Relaxed point defects in ZrS2 (P-3m1)

Each is one defect in a periodic cell, named by the atoms that it adds and removes. Nearby atoms may have rearranged, and its site needn't be the most stable one. Unless it was free, the lattice is the bulk crystal's, which may come from another functional.

P in place of one S atom (PS35Zr18, charge +1), loosely relaxed in r2SCAN+rVV10:
54
Lattice="11.0232 0 0 5.5116 9.5464 0 0 0 11.7226" pbc="T T T"
Zr 3.843 6.3 0.022
Zr 7.525 6.313 0.049
Zr 11.212 6.291 0.041
Zr 13.037 9.456 0.021
Zr 2.064 3.114 0.094
Zr 5.663 3.102 0.061
Zr 5.725 9.421 0.073
Zr 9.298 3.145 0.243
S 3.898 1.998 1.496
S 7.473 2 1.535
S 5.674 5.24 1.472
S 9.369 5.305 1.542
S 13.046 5.266 1.486
S 7.59 8.396 1.495
S 11.197 8.414 1.461
S 14.844 8.388 1.473
P 11.428 1.889 1.854
S 1.237 1.401 3.814
S 3.546 4.313 4.343
S 5.358 7.456 4.329
S 5.311 1.122 4.405
S 8.913 1.2 4.361
S 7.177 4.312 4.422
S 10.752 4.37 4.367
S 9.029 7.517 4.408
S 12.682 7.496 4.383
Zr 10.789 0.067 5.669
Zr 12.649 3.312 5.69
Zr 7.227 0.072 5.804
Zr 7.175 6.438 5.836
Zr 10.866 6.385 5.814
Zr 14.538 6.427 5.771
Zr 5.328 3.254 5.854
Zr 8.976 3.27 5.92
Zr 9.196 9.513 5.92
S 7.13 8.67 7.136
S 3.39 2.175 7.151
S 10.918 2.152 7.167
S 12.697 5.347 7.223
S 14.561 8.577 7.212
S 7.157 2.18 7.308
S 5.323 5.393 7.276
S 9.008 5.403 7.312
S 10.883 8.543 7.328
S 1.989 1.005 10.342
S 5.705 0.992 10.293
S 3.872 4.151 10.321
S 5.708 7.328 10.31
S 9.375 7.325 10.293
S 13.029 7.349 10.277
S 7.601 4.124 10.411
S 9.438 1.063 10.458
S 11.175 4.066 10.46
Zr 9.382 9.46 11.705

P in place of one S atom (PS35Zr18, charge +3), loosely relaxed in r2SCAN+rVV10:
54
Lattice="11.0232 0 0 5.5116 9.5464 0 0 0 11.7226" pbc="T T T"
Zr 11.046 6.387 0.047
Zr 3.882 0.017 0.107
Zr 7.441 0.009 0.128
P 0.633 0.689 0.121
Zr 1.996 3.31 0.081
Zr 7.339 6.484 0.104
Zr 5.509 3.223 0.166
Zr 14.705 6.514 0.234
S 7.223 8.813 1.332
S 7.492 2.202 1.501
S 9.16 5.327 1.458
S 14.755 8.601 1.475
S 3.687 2.152 1.566
S 12.84 5.311 1.561
S 5.575 5.407 1.562
S 11.068 8.481 1.559
S 1.855 1.091 4.441
S 9.093 1.084 4.442
S 5.469 1.082 4.524
S 3.658 4.217 4.535
S 7.289 4.221 4.532
S 10.985 4.198 4.536
S 5.472 7.351 4.452
S 9.115 7.432 4.532
S 12.85 7.425 4.535
Zr 16.505 9.545 5.629
Zr 3.675 0.007 5.939
Zr 7.282 0.006 5.937
Zr 14.66 6.322 5.949
Zr 10.985 6.353 5.947
Zr 5.473 3.172 6.044
Zr 9.11 3.187 5.954
Zr 12.855 3.195 5.955
Zr 7.305 6.314 5.951
S 10.987 1.998 7.385
S 3.616 2.095 7.43
S 7.33 2.093 7.414
S 5.469 5.319 7.418
S 9.146 5.292 7.398
S 12.823 5.293 7.398
S 7.216 8.533 7.389
S 10.985 8.485 7.388
S 14.747 8.531 7.394
Zr 16.481 9.495 9.248
S 2.004 1.164 10.202
S 9.009 1.217 10.17
S 5.491 7.219 10.214
S 7.263 4.368 10.302
S 5.556 1.161 10.394
S 11.082 4.18 10.419
S 3.718 4.28 10.412
S 9.213 7.499 10.369
S 12.905 7.451 10.389
Zr 8.999 3.347 11.591

P in place of one S atom (PS35Zr18, atomic moments summing to 0.6 μB), relaxed in r2SCAN+rVV10:
54
Lattice="11.0232 0 0 5.5116 9.5464 0 0 0 11.7226" pbc="T T T"
Zr 3.691 0 0
Zr 1.867 3.194 0
Zr 5.522 3.182 0.005
Zr 9.18 3.197 0.031
Zr 7.365 6.366 0.002
Zr 11.039 6.367 0.014
Zr 5.531 9.524 0.015
Zr 12.871 9.545 0.017
S 3.697 2.114 1.447
S 5.524 5.304 1.444
S 12.881 5.312 1.447
S 7.344 2.113 1.457
P 11.04 2.116 1.495
S 9.202 5.328 1.462
S 7.384 8.48 1.456
S 11.038 8.487 1.454
S 14.702 8.471 1.452
S 1.813 1.065 4.399
S 5.495 1.063 4.404
S 9.18 1.065 4.403
S 3.66 4.243 4.417
S 7.336 4.24 4.418
S 11.006 4.228 4.4
S 5.495 7.421 4.419
S 9.165 7.422 4.405
S 12.852 7.418 4.405
Zr 7.332 0 5.836
Zr 11.008 6.364 5.835
Zr 9.172 9.544 5.848
Zr 11.008 0 5.859
Zr 5.497 3.183 5.852
Zr 9.171 3.182 5.87
Zr 12.847 3.181 5.856
Zr 7.333 6.365 5.854
Zr 14.683 6.364 5.866
S 3.658 2.113 7.294
S 7.335 2.112 7.295
S 11.011 2.119 7.304
S 5.499 5.3 7.304
S 9.18 5.304 7.296
S 12.836 5.302 7.295
S 7.34 8.489 7.295
S 11.009 8.484 7.28
S 14.679 8.491 7.296
S 1.841 1.061 10.293
S 5.533 1.055 10.28
S 9.222 1.077 10.316
S 3.707 4.25 10.273
S 11.031 4.227 10.303
S 7.36 4.252 10.289
S 5.533 7.413 10.281
S 9.208 7.424 10.278
S 12.87 7.431 10.278
Zr 3.685 6.37 11.717

P in place of one S atom (PS35Zr18, charge +2, atomic moments summing to 0.5 μB), loosely relaxed in r2SCAN+rVV10:
54
Lattice="11.0232 0 0 5.5116 9.5464 0 0 0 11.7226" pbc="T T T"
Zr 11.179 6.325 0.023
Zr 5.626 3.124 0.089
Zr 2.077 3.176 0.124
Zr 3.806 6.32 0.099
Zr 7.49 6.367 0.072
Zr 5.68 9.402 0.103
S 9.341 5.207 1.444
S 11.179 8.444 1.446
S 3.903 2.01 1.51
S 7.563 2.089 1.456
S 5.671 5.256 1.495
S 12.991 5.294 1.525
S 7.598 8.389 1.501
S 14.81 8.447 1.502
P 11.719 1.729 2.087
S 1.451 1.265 4.01
S 5.341 1.121 4.382
S 8.995 1.151 4.366
S 3.532 4.279 4.379
S 7.191 4.289 4.417
S 10.827 4.302 4.367
S 5.365 7.458 4.366
S 9.031 7.471 4.377
S 12.713 7.466 4.371
Zr 10.782 0.016 5.8
Zr 7.216 0.057 5.774
Zr 12.686 3.323 5.828
Zr 7.19 6.406 5.849
Zr 10.867 6.381 5.775
Zr 14.556 6.399 5.786
Zr 5.353 3.241 5.867
Zr 9.008 3.249 5.89
Zr 9.166 9.514 5.852
S 3.442 2.131 7.195
S 10.911 2.141 7.222
S 14.534 8.539 7.25
S 7.182 8.626 7.181
S 7.187 2.15 7.287
S 5.346 5.368 7.297
S 9.04 5.377 7.293
S 12.697 5.369 7.265
S 10.872 8.532 7.267
S 7.444 4.216 10.25
S 5.673 1.036 10.276
S 5.664 7.36 10.347
S 9.34 7.352 10.275
S 13.034 7.362 10.299
S 9.442 1.022 10.399
S 1.924 1.06 10.418
S 11.221 4.099 10.415
S 3.833 4.183 10.358
Zr 9.151 3.245 11.609
Zr 9.379 9.473 11.668
Zr 13.009 9.496 11.713

P in place of one S atom (PS71Zr36, charge -1), relaxed in r2SCAN+rVV10:
108
Lattice="11.0232 -6.3643 -5.8613 0 12.7285 -5.8613 11.0232 6.3643 5.8613" pbc="T T T"
Zr 11.023 6.419 -11.657
S 11.023 -2.108 -7.284
S 9.192 1.066 -7.307
S 12.854 1.066 -7.307
S 7.35 4.244 -7.307
S 11.024 4.243 -7.303
S 14.698 4.244 -7.308
S 5.512 7.426 -7.307
S 9.188 7.428 -7.304
S 12.859 7.428 -7.304
S 16.535 7.426 -7.307
S 3.682 10.61 -7.307
S 7.349 10.608 -7.302
S 11.023 10.606 -7.303
S 14.699 10.608 -7.302
S 18.366 10.61 -7.306
Zr 5.517 3.178 -5.86
Zr 9.184 3.175 -5.859
Zr 12.864 3.175 -5.86
Zr 16.53 3.178 -5.86
Zr 3.672 6.372 -5.861
Zr 7.346 6.363 -5.865
Zr 11.024 6.359 -5.86
Zr 14.701 6.362 -5.865
Zr 5.505 9.549 -5.858
Zr 9.183 9.55 -5.858
Zr 12.864 9.55 -5.858
Zr 16.543 9.549 -5.858
Zr 9.234 -3.21 -5.793
Zr 12.813 -3.209 -5.794
Zr 11.023 -0.01 -5.847
Zr 3.666 12.734 -5.849
Zr 18.381 12.734 -5.848
S 9.179 -1.026 -4.402
S 12.868 -1.026 -4.402
S 7.348 2.12 -4.423
S 11.024 2.135 -4.414
S 14.7 2.12 -4.423
S 5.512 5.304 -4.42
S 9.184 5.305 -4.419
S 12.864 5.305 -4.419
S 16.535 5.304 -4.42
S 3.672 8.485 -4.423
S 7.349 8.481 -4.418
S 11.024 8.485 -4.419
S 14.698 8.482 -4.419
S 18.375 8.484 -4.423
S 1.864 11.644 -4.402
S 20.183 11.645 -4.402
S 5.523 11.662 -4.414
S 9.189 11.67 -4.418
S 12.859 11.67 -4.418
S 16.524 11.662 -4.414
P 11.024 -4.242 -4.335
S 1.847 1.056 -1.423
S 5.513 1.054 -1.447
S 9.186 1.061 -1.446
S 12.861 1.061 -1.446
S 16.534 1.055 -1.447
S 20.199 1.055 -1.423
S 3.674 4.245 -1.447
S 7.356 4.246 -1.447
S 11.024 4.245 -1.441
S 14.691 4.246 -1.447
S 18.374 4.245 -1.447
S 5.518 7.431 -1.447
S 9.189 7.427 -1.44
S 12.858 7.427 -1.44
S 16.53 7.431 -1.447
S 7.349 10.608 -1.441
S 11.024 10.605 -1.441
S 14.698 10.608 -1.44
S 9.185 13.784 -1.448
S 12.863 13.784 -1.448
S 11.024 16.972 -1.446
Zr 7.344 0.007 0.002
Zr 11.024 0.005 -0.001
Zr 14.703 0.007 0.002
Zr 5.486 3.184 -0.02
Zr 9.18 3.181 0
Zr 12.866 3.181 0
Zr 16.561 3.185 -0.02
Zr 3.664 6.342 -0.02
Zr 18.383 6.343 -0.019
Zr 7.345 6.363 -0.004
Zr 11.024 6.361 0.005
Zr 14.703 6.362 -0.004
Zr 9.183 9.549 0.004
Zr 12.864 9.549 0.004
Zr 7.352 12.736 0
Zr 11.024 12.735 -0.006
Zr 9.201 15.932 -0.018
Zr 12.846 15.932 -0.017
S 7.349 2.125 1.436
S 11.023 2.122 1.443
S 14.698 2.125 1.436
S 5.51 5.303 1.434
S 9.184 5.303 1.444
S 12.864 5.303 1.444
S 16.537 5.303 1.435
S 7.348 8.484 1.444
S 11.024 8.486 1.447
S 14.7 8.484 1.444
S 9.188 11.671 1.443
S 12.859 11.671 1.444
S 11.024 14.851 1.436
S 3.71 2.111 1.458
S 18.337 2.112 1.459

Al in place of one Zr atom (AlS36Zr17, charge +1), loosely relaxed in r2SCAN+rVV10:
54
Lattice="11.0232 0 0 5.5116 9.5464 0 0 0 11.7226" pbc="T T T"
Zr 3.719 6.433 0.019
Zr 5.559 3.175 0.078
Zr 7.365 6.388 0.099
Zr 9.214 9.53 0.327
S 11.349 1.772 0.889
S 9.239 5.154 1.337
S 7.506 2.137 1.356
S 3.71 2.242 1.515
S 5.515 5.31 1.479
S 12.845 5.367 1.472
S 7.198 8.452 1.465
S 11.083 8.47 1.512
S 14.678 8.479 1.453
S 1.844 1.068 4.414
S 5.514 1.076 4.417
S 9.197 1.072 4.403
S 3.682 4.244 4.421
S 7.348 4.247 4.417
S 11.028 4.238 4.402
S 5.521 7.427 4.424
S 9.182 7.43 4.421
S 12.866 7.428 4.412
Zr 0.004 0.007 5.858
Zr 3.683 0.008 5.865
Zr 7.354 0.006 5.853
Zr 1.842 3.188 5.862
Zr 5.518 3.19 5.87
Zr 9.186 3.19 5.857
Zr 3.681 6.368 5.859
Zr 7.35 6.366 5.871
Zr 11.03 6.365 5.853
S 3.674 2.126 7.323
S 7.358 2.121 7.308
S 11.026 2.128 7.306
S 5.512 5.31 7.314
S 9.197 5.31 7.306
S 12.865 5.309 7.302
S 7.355 8.498 7.316
S 11.032 8.487 7.302
S 14.7 8.491 7.294
S 9.236 0.904 10.245
S 3.782 4.259 10.239
S 7.319 4.27 10.214
S 11.107 4.333 10.204
S 5.52 7.379 10.267
S 12.881 7.412 10.258
S 5.367 1.036 10.379
S 9.144 7.574 10.377
S 1.411 1.146 10.803
Zr 9.151 3.174 11.41
Zr 7.363 0.022 11.615
Zr 13.024 3.471 11.681
Zr 10.992 6.405 11.656
Al 5.293 9.148 11.717

Al in place of one Zr atom (AlS72Zr35, charge -1), relaxed in r2SCAN+rVV10:
108
Lattice="11.0232 -6.3643 -5.8613 0 12.7285 -5.8613 11.0232 6.3643 5.8613" pbc="T T T"
S 11.026 -2.126 -7.304
S 9.193 1.056 -7.301
S 12.86 1.055 -7.301
S 7.353 4.243 -7.306
S 11.026 4.241 -7.309
S 14.7 4.243 -7.306
S 5.513 7.431 -7.302
S 9.189 7.425 -7.309
S 12.864 7.425 -7.308
S 16.541 7.433 -7.301
S 3.675 10.61 -7.304
S 7.345 10.605 -7.3
S 11.026 10.604 -7.304
S 14.709 10.604 -7.3
S 18.38 10.608 -7.306
Zr 9.221 -3.24 -5.862
Zr 7.363 -0.02 -5.863
Zr 5.514 3.181 -5.863
Zr 9.192 3.178 -5.863
Zr 12.861 3.177 -5.864
Zr 3.667 6.383 -5.862
Zr 7.35 6.368 -5.864
Zr 11.026 6.363 -5.869
Zr 14.703 6.368 -5.864
Zr 9.184 9.544 -5.862
Zr 12.87 9.545 -5.862
Zr 1.81 9.602 -5.863
Zr 18.437 12.725 -5.862
Zr 11.026 -0.021 -5.847
Zr 5.496 9.556 -5.847
Zr 16.56 9.558 -5.846
S 11.029 -4.339 -4.471
S 1.761 11.717 -4.467
S 20.293 11.716 -4.464
S 9.192 -1.082 -4.419
S 12.862 -1.082 -4.421
S 7.354 2.118 -4.424
S 11.026 2.123 -4.418
S 14.698 2.118 -4.424
S 5.514 5.306 -4.424
S 9.191 5.304 -4.423
S 12.862 5.304 -4.424
S 16.538 5.306 -4.424
S 3.663 8.495 -4.418
S 7.353 8.483 -4.417
S 11.027 8.481 -4.423
S 14.702 8.484 -4.418
S 18.39 8.494 -4.415
S 5.498 11.675 -4.419
S 9.185 11.666 -4.424
S 12.866 11.666 -4.423
S 16.554 11.674 -4.416
S 1.761 1.012 -1.4
S 20.292 1.011 -1.397
S 5.5 1.054 -1.448
S 9.186 1.061 -1.44
S 12.867 1.061 -1.439
S 16.555 1.053 -1.444
S 3.665 4.234 -1.449
S 7.352 4.243 -1.446
S 11.026 4.246 -1.44
S 14.701 4.244 -1.446
S 18.392 4.232 -1.446
S 5.515 7.422 -1.439
S 9.191 7.424 -1.44
S 12.863 7.424 -1.44
S 16.539 7.422 -1.439
S 7.354 10.609 -1.439
S 11.027 10.605 -1.446
S 14.698 10.609 -1.439
S 9.191 13.809 -1.443
S 12.862 13.809 -1.445
S 11.025 17.067 -1.393
Al 0.003 0 0.001
Zr 3.617 0.003 -0.002
Zr 7.33 0 -0.002
Zr 11.026 -0.001 -0.001
Zr 14.723 -0.001 0
Zr 1.814 3.125 -0.006
Zr 5.495 3.17 -0.017
Zr 9.184 3.182 -0.002
Zr 12.87 3.182 -0.001
Zr 16.559 3.172 -0.017
Zr 3.668 6.344 -0.002
Zr 7.35 6.359 0
Zr 11.027 6.365 0.006
Zr 14.704 6.36 0
Zr 5.514 9.546 -0.001
Zr 9.193 9.55 0
Zr 12.861 9.55 0
Zr 7.362 12.748 0
Zr 11.028 12.75 -0.016
Zr 9.219 15.966 0.002
S 3.675 2.119 1.443
S 7.344 2.123 1.437
S 11.026 2.123 1.44
S 14.709 2.123 1.436
S 18.378 2.117 1.441
S 5.513 5.294 1.437
S 9.189 5.302 1.445
S 12.865 5.302 1.445
S 16.541 5.297 1.438
S 7.353 8.484 1.442
S 11.027 8.486 1.446
S 14.7 8.484 1.443
S 9.194 11.673 1.437
S 12.86 11.672 1.437
S 11.027 14.853 1.441

Sc in place of one Zr atom (S36ScZr17, charge +1), loosely relaxed in r2SCAN+rVV10:
54
Lattice="11.0232 0 0 5.5116 9.5464 0 0 0 11.7226" pbc="T T T"
Zr 3.714 6.413 0.017
Zr 5.577 3.16 0.078
Zr 7.372 6.348 0.084
Zr 9.202 9.536 0.29
S 11.411 1.881 0.902
S 7.505 2.13 1.372
S 9.243 5.153 1.357
S 3.715 2.246 1.507
S 5.518 5.297 1.48
S 12.841 5.406 1.498
S 7.288 8.393 1.502
S 14.569 8.439 1.485
S 11.048 8.482 1.508
S 1.84 1.063 4.414
S 5.511 1.068 4.416
S 9.193 1.067 4.403
S 3.678 4.241 4.422
S 7.347 4.244 4.418
S 11.025 4.234 4.404
S 5.517 7.424 4.423
S 9.182 7.424 4.424
S 12.863 7.425 4.414
Zr 0 0.002 5.859
Zr 3.681 0.002 5.865
Zr 7.35 0.002 5.856
Zr 1.84 3.184 5.863
Zr 5.515 3.183 5.865
Zr 9.183 3.185 5.859
Zr 3.677 6.365 5.86
Zr 7.349 6.362 5.871
Zr 11.027 6.362 5.856
S 3.671 2.122 7.321
S 7.353 2.117 7.304
S 11.024 2.124 7.308
S 5.51 5.302 7.309
S 9.195 5.305 7.307
S 12.863 5.304 7.302
S 7.351 8.494 7.317
S 11.03 8.483 7.303
S 14.698 8.486 7.298
S 9.145 0.956 10.197
S 7.336 4.244 10.213
S 3.81 4.268 10.22
S 11.111 4.345 10.216
S 5.532 7.256 10.233
S 12.869 7.405 10.26
S 5.367 1.044 10.359
S 9.14 7.564 10.358
S 1.458 1.268 10.791
Zr 9.165 3.169 11.433
Zr 7.341 0.009 11.625
Zr 13.07 3.55 11.691
Zr 10.973 6.413 11.664
Sc 5.324 9.194 11.714

Bi in place of one S atom (BiS35Zr18, charge -1), loosely relaxed in r2SCAN+rVV10:
54
Lattice="11.0232 0 0 5.5116 9.5464 0 0 0 11.7226" pbc="T T T"
S 3.698 2.112 1.399
S 7.339 2.12 1.401
S 5.516 5.302 1.417
S 9.191 5.336 1.423
S 12.871 5.325 1.412
S 7.384 8.477 1.418
S 11.036 8.493 1.425
S 14.69 8.479 1.405
Bi 11.043 2.127 1.904
S 5.508 1.071 4.393
S 3.65 4.241 4.435
S 7.377 4.238 4.44
S 9.185 7.429 4.398
S 12.865 7.423 4.395
S 5.512 7.455 4.434
S 1.798 1.084 4.472
S 9.23 1.092 4.478
S 11.023 4.217 4.479
Zr 3.68 0.006 5.83
Zr 7.354 0.003 5.81
Zr 11.029 6.377 5.845
Zr 5.509 3.197 5.851
Zr 3.681 6.372 5.863
Zr 7.353 6.377 5.851
Zr 9.184 3.193 5.96
Zr 12.861 3.191 5.951
Zr 5.518 9.54 5.952
S 3.707 2.111 7.313
S 7.315 2.103 7.308
S 5.517 5.309 7.293
S 9.186 5.346 7.323
S 12.863 5.342 7.321
S 7.38 8.473 7.322
S 11.024 8.495 7.283
S 14.665 8.475 7.315
S 11.03 2.124 7.383
S 1.857 1.054 10.238
S 5.517 1.051 10.243
S 9.184 1.059 10.242
S 3.727 4.273 10.223
S 7.326 4.262 10.229
S 11.028 4.266 10.237
S 5.515 7.388 10.222
S 9.204 7.425 10.247
S 12.854 7.428 10.247
Zr 1.857 3.193 11.628
Zr 9.164 3.202 11.645
Zr 5.519 9.501 11.63
Zr 5.509 3.179 11.688
Zr 3.674 6.359 11.69
Zr 7.357 6.37 11.686
Zr 11.03 6.366 11.72
Zr 9.195 9.541 11.706
Zr 12.869 9.545 11.689

Bi in place of one S atom (BiS35Zr18, charge +1, atomic moments summing to 1.4 μB), loosely relaxed in r2SCAN+rVV10:
54
Lattice="11.0232 0 0 5.5116 9.5464 0 0 0 11.7226" pbc="T T T"
Zr 5.489 3.153 0.073
Zr 7.324 6.366 0.099
Zr 14.677 6.363 0.094
S 3.581 2.105 1.395
S 7.413 2.103 1.399
S 9.193 5.218 1.406
S 12.809 5.21 1.401
S 11.009 8.479 1.401
S 7.279 8.555 1.383
S 14.727 8.556 1.381
S 5.492 5.282 1.516
Bi 11.025 2.08 2.077
S 5.528 1.081 4.4
S 3.676 4.241 4.44
S 7.387 4.24 4.437
S 9.199 7.438 4.397
S 12.882 7.436 4.399
S 5.532 7.462 4.438
S 1.83 1.087 4.468
S 9.231 1.092 4.484
S 11.04 4.233 4.478
Zr 3.719 0.006 5.85
Zr 7.349 0.006 5.842
Zr 7.371 6.373 5.849
Zr 11.044 6.397 5.848
Zr 5.53 3.203 5.867
Zr 3.697 6.372 5.858
Zr 1.865 3.204 5.955
Zr 9.186 3.214 5.963
Zr 5.537 9.539 5.962
S 3.723 2.116 7.324
S 7.34 2.111 7.324
S 5.532 5.318 7.307
S 9.209 5.357 7.33
S 12.875 5.351 7.324
S 7.404 8.479 7.323
S 11.04 8.499 7.312
S 14.682 8.483 7.318
S 11.043 2.137 7.366
S 1.843 1.046 10.162
S 9.143 1.05 10.165
S 11.003 4.231 10.203
S 5.491 1.082 10.271
S 3.748 4.275 10.261
S 7.247 4.265 10.262
S 5.485 7.296 10.264
S 9.138 7.385 10.285
S 12.867 7.382 10.286
Zr 5.497 9.48 11.439
Zr 1.894 3.204 11.486
Zr 9.088 3.213 11.506
Zr 11.001 6.356 11.703
Zr 9.179 9.523 11.673
Zr 12.847 9.531 11.658

Bi in place of one S atom (BiS35Zr18, charge +3, atomic moments summing to 1.3 μB), relaxed in r2SCAN+rVV10:
54
Lattice="11.0232 0 0 5.5116 9.5464 0 0 0 11.7226" pbc="T T T"
Zr 5.547 3.158 0.115
Zr 7.373 6.368 0.134
Zr 14.704 6.391 0.132
S 7.426 2.094 1.426
S 3.543 2.158 1.38
S 12.832 5.149 1.381
S 9.224 5.229 1.425
S 7.312 8.545 1.417
S 11.033 8.485 1.411
S 14.73 8.556 1.426
S 5.516 5.291 1.531
Bi 10.815 2.025 2.407
S 9.185 7.441 4.35
S 1.806 1.123 4.442
S 5.519 1.087 4.363
S 9.273 1.123 4.359
S 3.644 4.235 4.43
S 7.396 4.234 4.423
S 11.05 4.203 4.437
S 12.875 7.439 4.355
S 5.518 7.487 4.42
Zr 3.689 0.014 5.779
Zr 5.517 3.219 5.834
Zr 3.695 6.37 5.825
Zr 7.351 6.377 5.8
Zr 11.032 6.392 5.769
Zr 12.795 9.523 5.817
Zr 1.877 3.218 6.012
Zr 9.184 3.258 5.999
Zr 5.564 9.523 5.995
S 11.028 8.498 7.242
S 3.721 2.096 7.306
S 7.359 2.092 7.273
S 5.527 5.327 7.275
S 9.211 5.384 7.302
S 12.848 5.379 7.299
S 7.415 8.483 7.305
S 14.664 8.524 7.27
S 11.022 2.13 7.369
S 1.81 1.049 10.234
S 9.206 1.062 10.233
S 11.009 4.206 10.239
S 3.826 4.322 10.2
S 5.507 1.101 10.28
S 7.251 4.287 10.264
S 5.504 7.298 10.271
S 9.159 7.396 10.287
S 12.902 7.377 10.287
Zr 2.047 3.289 11.376
Zr 9.064 3.241 11.509
Zr 5.513 9.394 11.506
Zr 12.838 9.517 11.638
Zr 11.017 6.372 11.698
Zr 9.197 9.525 11.687

Bi in place of one S atom (BiS35Zr18, atomic moments summing to 0.7 μB), loosely relaxed in r2SCAN+rVV10:
54
Lattice="11.0232 0 0 5.5116 9.5464 0 0 0 11.7226" pbc="T T T"
Zr 5.491 3.173 0.04
Zr 7.32 6.352 0.021
Zr 10.983 6.366 -0.001
Zr 14.674 6.367 0.037
S 3.599 2.125 1.411
S 7.382 2.107 1.39
S 9.173 5.292 1.407
S 12.82 5.257 1.412
S 7.326 8.494 1.395
S 11.015 8.493 1.406
S 14.686 8.529 1.388
S 5.48 5.294 1.477
Bi 10.936 2.062 1.97
S 5.537 1.07 4.404
S 3.684 4.237 4.444
S 7.401 4.234 4.44
S 9.209 7.429 4.404
S 12.893 7.429 4.405
S 5.54 7.456 4.444
S 1.834 1.071 4.477
S 9.251 1.085 4.487
S 11.043 4.22 4.479
Zr 3.716 0.004 5.849
Zr 7.368 0.004 5.839
Zr 11.053 6.385 5.85
Zr 1.869 3.193 5.946
Zr 5.543 3.195 5.865
Zr 3.707 6.371 5.871
Zr 7.378 6.369 5.855
Zr 9.203 3.201 5.964
Zr 5.547 9.541 5.963
S 3.732 2.112 7.322
S 7.346 2.105 7.324
S 5.543 5.308 7.309
S 9.217 5.347 7.331
S 12.887 5.338 7.324
S 7.411 8.468 7.33
S 11.054 8.49 7.308
S 14.691 8.474 7.325
S 11.054 2.13 7.377
S 1.832 1.054 10.205
S 9.153 1.057 10.184
S 7.249 4.258 10.242
S 11.005 4.262 10.205
S 5.472 7.344 10.242
S 5.479 1.081 10.264
S 3.687 4.253 10.26
S 9.155 7.414 10.26
S 12.847 7.397 10.264
Zr 9.123 3.216 11.536
Zr 5.498 9.487 11.526
Zr 12.863 3.201 11.573
Zr 12.841 9.538 11.633
Zr 9.161 9.528 11.705

Bi in place of one S atom (BiS35Zr18, charge +2, atomic moments summing to 2 μB), loosely relaxed in r2SCAN+rVV10:
54
Lattice="11.0232 0 0 5.5116 9.5464 0 0 0 11.7226" pbc="T T T"
Zr 5.498 3.163 0.081
Zr 7.35 6.373 0.094
Zr 14.67 6.371 0.087
S 3.606 2.128 1.413
S 7.396 2.119 1.408
S 9.193 5.246 1.413
S 12.828 5.251 1.417
S 7.297 8.534 1.416
S 11.01 8.486 1.423
S 14.714 8.542 1.408
S 5.497 5.3 1.499
Bi 11.016 2.125 2.157
S 1.809 1.088 4.435
S 5.523 1.065 4.382
S 9.245 1.084 4.447
S 3.657 4.225 4.429
S 7.397 4.226 4.436
S 11.043 4.19 4.43
S 9.2 7.424 4.371
S 12.879 7.419 4.379
S 5.525 7.46 4.427
Zr 5.523 3.197 5.842
Zr 3.7 6.358 5.839
Zr 7.364 6.37 5.828
Zr 11.038 6.376 5.809
Zr 9.21 9.54 5.812
Zr 12.862 9.537 5.812
Zr 1.866 3.19 5.975
Zr 9.186 3.2 5.983
Zr 5.538 9.517 5.977
S 3.713 2.091 7.307
S 7.344 2.095 7.308
S 5.534 5.308 7.286
S 9.209 5.345 7.312
S 12.863 5.338 7.305
S 7.405 8.475 7.317
S 11.032 8.481 7.256
S 14.682 8.479 7.308
S 11.042 2.116 7.377
S 9.179 1.064 10.241
S 3.745 4.293 10.242
S 7.251 4.294 10.245
S 5.497 7.327 10.247
S 1.806 1.07 10.252
S 5.488 1.089 10.272
S 11.007 4.222 10.252
S 9.152 7.409 10.279
S 12.866 7.402 10.273
Zr 9.046 3.248 11.517
Zr 1.947 3.253 11.516
Zr 5.494 9.402 11.52
Zr 11.008 6.385 11.695
Zr 9.188 9.53 11.691
Zr 12.826 9.532 11.667

Cr in place of one Zr atom (CrS36Zr17, charge +2, atomic moments summing to 2 μB), loosely relaxed in r2SCAN+rVV10:
54
Lattice="11.0232 0 0 5.5116 9.5464 0 0 0 11.7226" pbc="T T T"
Zr 3.656 0.011 0.009
Zr 5.517 3.175 0.006
Zr 3.724 6.412 0.005
Zr 7.314 6.406 0.015
Zr 11.031 6.369 0.045
Cr 11.034 0.065 0.12
S 11.007 2.015 1.418
S 9.181 5.286 1.447
S 7.282 8.541 1.421
S 14.782 8.536 1.423
S 3.689 2.124 1.467
S 7.361 2.115 1.455
S 5.516 5.278 1.463
S 12.88 5.283 1.451
S 11.042 8.507 1.454
S 1.824 1.055 4.396
S 5.511 1.061 4.407
S 9.198 1.051 4.39
S 3.671 4.242 4.406
S 7.343 4.24 4.412
S 11.028 4.227 4.385
S 5.505 7.429 4.399
S 9.175 7.43 4.382
S 12.875 7.426 4.382
Zr 3.667 -0.001 5.845
Zr 9.189 3.177 5.845
Zr 7.342 6.373 5.847
Zr 11.021 6.363 5.814
Zr 12.864 9.544 5.844
Zr 1.84 3.179 5.852
Zr 5.502 3.184 5.86
Zr 3.678 6.365 5.852
Zr 5.511 9.54 5.867
S 3.665 2.111 7.306
S 7.351 2.117 7.295
S 11.026 2.12 7.301
S 5.515 5.312 7.305
S 9.19 5.31 7.277
S 12.85 5.31 7.283
S 7.352 8.489 7.307
S 11.022 8.479 7.277
S 14.694 8.484 7.304
S 9.308 1.01 10.35
S 5.519 1.05 10.273
S 3.669 4.231 10.282
S 7.347 4.247 10.27
S 11.039 4.237 10.289
S 9.189 7.423 10.305
S 12.879 7.419 10.294
S 1.73 0.988 10.362
S 5.523 7.53 10.351
Zr 7.392 0.016 11.705
Zr 1.844 3.155 11.714
Zr 9.173 3.171 11.687
